Relaxed crystal structures

AlBO3 (Pbca), no spin, relaxed in r2SCAN:
{"group": "Pbca", "cell": {"a": 16.559, "b": 7.934, "c": 4.708}, "sites": [["Al", "8c", 0.3748, 0.6486, 0.8578], ["Al", "8c", 0.3785, 0.4619, 0.3437], ["B", "8c", 0.2733, 0.3352, 0.0522], ["B", "8c", 0.4722, 0.3321, 0.8082], ["O", "8c", 0.1833, 0.3414, 0.0281], ["O", "8c", 0.312, 0.4976, 0.0377], ["O", "8c", 0.3023, 0.2129, 0.8471], ["O", "8c", 0.5632, 0.3402, 0.806], ["O", "8c", 0.4321, 0.4745, 0.6828], ["O", "8c", 0.4488, 0.1841, 0.6265]]}

AlBO3 (P21/c), relaxed in r2SCANh:
{"group": "P2_1/c", "cell": {"a": 8.716, "b": 7.903, "c": 4.687, "beta": 108.52}, "sites": [["Al", "4e", 0.2488, 0.6479, 0.2081], ["Al", "4e", 0.2585, 0.0368, 0.2017], ["B", "4e", 0.0467, 0.3336, 0.3042], ["B", "4e", 0.5557, 0.8321, 0.2226], ["O", "4e", 0.8665, 0.3398, 0.1934], ["O", "4e", 0.1245, 0.495, 0.3148], ["O", "4e", 0.1047, 0.2911, 0.6325], ["O", "4e", 0.374, 0.8401, 0.1176], ["O", "4e", 0.6349, 0.9754, 0.396], ["O", "4e", 0.6029, 0.6843, 0.4324]]}
